Relaxed structures: Fm-3m MgO(100) on Fm-3m SrTe(100)

5 cells of MgO(100) on 2 of SrTe(100), with [031] along [001]; the film is strained by +0.9% and +0.9% in the plane and −0.3% along its normal. The learned potential PET-MAD placed the film on the substrate, for up to three pairs of terminations. DFT then relaxed up to 6 Å on each side of the interface, with the rest of the substrate held and the rest of the film rigid, and the same atoms of each slab alone.

The interface (45 Mg, 45 O, 12 Sr and 12 Te atoms), relaxed in r2SCAN+rVV10:
114
Lattice="4.723 4.723 0 -4.723 4.723 0 0 0 50.4" pbc="T T F"
Te 0.004 0.004 6.944
Te 0.004 4.727 6.944
Sr -2.355 2.364 7.071
Sr -2.355 7.087 7.071
Te -2.358 2.366 10.329
Te 2.365 2.366 10.329
Sr -4.716 4.728 10.286
Sr 0.007 4.728 10.286
Te 0 0 13.636
Sr -2.361 2.361 13.636
Sr 2.361 2.361 13.636
Te 0 4.723 13.636
Sr 0 0 16.976
Te -2.362 2.362 16.976
Te 2.361 2.361 16.976
Sr 0 4.723 16.976
Sr -2.356 2.356 20.303
Te -4.717 4.718 20.33
Te 0.005 4.718 20.259
Sr -2.356 7.081 20.303
Sr 0.006 4.719 23.473
Te -2.35 2.349 23.625
Te -2.354 7.079 23.625
Sr -4.709 4.709 23.754
O 0.032 9.411 26.467
Mg -0.94 1.887 26.749
Mg 2.832 3.712 26.743
Mg -2.766 5.66 26.746
Mg 1.008 7.486 26.739
O 0.944 2.809 26.815
O -1.841 3.776 26.811
O 1.91 5.596 26.81
O -0.876 6.559 26.806
Mg 0.035 4.684 26.939
O -0.909 1.83 28.862
Mg 0.977 2.783 28.88
Mg -1.869 3.744 28.879
O 2.889 3.743 28.86
O 0.034 4.686 28.934
O -2.821 5.628 28.861
Mg 1.936 5.628 28.879
Mg -0.908 6.588 28.878
O 0.976 7.541 28.859
Mg 0.034 9.408 28.87
Mg -0.91 1.85 30.967
O 0.982 2.793 30.966
O -1.859 3.738 30.966
Mg 2.87 3.742 30.966
Mg 0.034 4.686 30.976
Mg -2.801 5.629 30.967
O 1.927 5.633 30.966
O -0.913 6.579 30.966
Mg 0.978 7.521 30.966
O 0.034 9.408 30.965
O -0.91 1.852 33.057
Mg 0.979 2.796 33.057
Mg -1.855 3.741 33.057
O 2.868 3.741 33.057
O 0.034 4.685 33.057
O -2.8 5.63 33.057
Mg 1.923 5.63 33.057
Mg -0.91 6.575 33.057
O 0.979 7.519 33.057
Mg 0.034 9.408 33.057
Mg -0.91 1.852 35.144
O 0.979 2.796 35.144
O -1.855 3.741 35.144
Mg 2.868 3.741 35.144
Mg 0.034 4.685 35.144
Mg -2.8 5.63 35.144
O 1.923 5.63 35.144
O -0.91 6.575 35.144
Mg 0.979 7.519 35.144
O 0.034 9.408 35.144
O -0.91 1.852 37.23
Mg 0.979 2.796 37.23
Mg -1.855 3.741 37.23
O 2.868 3.741 37.23
O 0.034 4.685 37.23
O -2.8 5.63 37.23
Mg 1.923 5.63 37.23
Mg -0.91 6.575 37.23
O 0.979 7.519 37.23
Mg 0.034 9.408 37.23
Mg -0.912 1.852 39.32
O 0.977 2.796 39.303
O -1.857 3.741 39.303
Mg 2.866 3.741 39.32
Mg 0.032 4.686 39.32
Mg -2.802 5.63 39.32
O 1.921 5.63 39.303
O -0.912 6.574 39.303
Mg 0.977 7.519 39.32
O 0.032 9.408 39.303
O -0.913 1.852 41.386
Mg 0.977 2.797 41.405
Mg -1.857 3.742 41.405
O 2.865 3.741 41.386
O 0.031 4.686 41.386
O -2.803 5.63 41.386
Mg 1.922 5.631 41.405
Mg -0.912 6.576 41.405
O 0.976 7.519 41.386
Mg 0.033 9.409 41.405
Mg -0.912 1.853 43.483
O 0.977 2.797 43.501
O -1.857 3.742 43.501
Mg 2.866 3.742 43.483
Mg 0.033 4.686 43.483
Mg -2.801 5.631 43.483
O 1.922 5.631 43.501
O -0.912 6.576 43.501
Mg 0.977 7.52 43.483
O 0.032 9.409 43.501

The strained slab of Fm-3m MgO(100) alone (45 Mg and 45 O atoms), relaxed in r2SCAN+rVV10:
90
Lattice="4.723 4.723 0 -4.723 4.723 0 0 0 30.24" pbc="T T F"
O 0.982 2.794 6.741
O -1.852 3.739 6.741
O 1.927 5.628 6.741
O -0.907 6.573 6.741
O 0.038 9.407 6.741
Mg -0.907 1.85 6.783
Mg 2.871 3.739 6.783
Mg 0.038 4.684 6.783
Mg -2.796 5.628 6.783
Mg 0.982 7.517 6.783
O -0.907 1.85 8.858
Mg 0.982 2.794 8.85
Mg -1.851 3.739 8.85
O 2.872 3.739 8.858
O 0.038 4.684 8.858
O -2.796 5.628 8.858
Mg 1.927 5.628 8.85
Mg -0.907 6.573 8.85
O 0.982 7.517 8.858
Mg 0.038 9.407 8.85
Mg -0.907 1.85 10.944
O 0.982 2.794 10.944
O -1.851 3.739 10.944
Mg 2.872 3.739 10.944
Mg 0.038 4.684 10.944
Mg -2.796 5.628 10.944
O 1.927 5.628 10.944
O -0.907 6.573 10.944
Mg 0.982 7.517 10.944
O 0.038 9.406 10.944
O -0.907 1.85 13.033
Mg 0.982 2.794 13.033
Mg -1.851 3.739 13.033
O 2.872 3.739 13.033
O 0.038 4.683 13.033
O -2.796 5.628 13.033
Mg 1.927 5.628 13.033
Mg -0.907 6.573 13.033
O 0.983 7.517 13.033
Mg 0.038 9.406 13.033
Mg -0.907 1.85 15.12
O 0.982 2.794 15.12
O -1.851 3.739 15.12
Mg 2.872 3.739 15.12
Mg 0.038 4.683 15.12
Mg -2.796 5.628 15.12
O 1.927 5.628 15.12
O -0.907 6.573 15.12
Mg 0.983 7.517 15.12
O 0.038 9.406 15.12
O -0.907 1.85 17.207
Mg 0.982 2.794 17.207
Mg -1.851 3.739 17.207
O 2.872 3.739 17.207
O 0.038 4.683 17.207
O -2.796 5.628 17.207
Mg 1.927 5.628 17.207
Mg -0.907 6.573 17.207
O 0.983 7.517 17.207
Mg 0.038 9.406 17.207
Mg -0.909 1.85 19.296
O 0.981 2.794 19.279
O -1.853 3.739 19.279
Mg 2.87 3.739 19.296
Mg 0.036 4.684 19.296
Mg -2.798 5.628 19.296
O 1.925 5.628 19.279
O -0.909 6.572 19.279
Mg 0.981 7.517 19.296
O 0.036 9.406 19.279
O -0.909 1.85 21.363
Mg 0.981 2.795 21.381
Mg -1.853 3.74 21.381
O 2.869 3.739 21.363
O 0.035 4.684 21.363
O -2.799 5.628 21.363
Mg 1.926 5.629 21.381
Mg -0.908 6.574 21.381
O 0.98 7.518 21.363
Mg 0.036 9.407 21.381
Mg -0.908 1.851 23.459
O 0.981 2.795 23.478
O -1.853 3.74 23.478
Mg 2.87 3.74 23.459
Mg 0.036 4.684 23.459
Mg -2.797 5.629 23.459
O 1.925 5.629 23.478
O -0.908 6.574 23.478
Mg 0.981 7.518 23.459
O 0.036 9.407 23.478
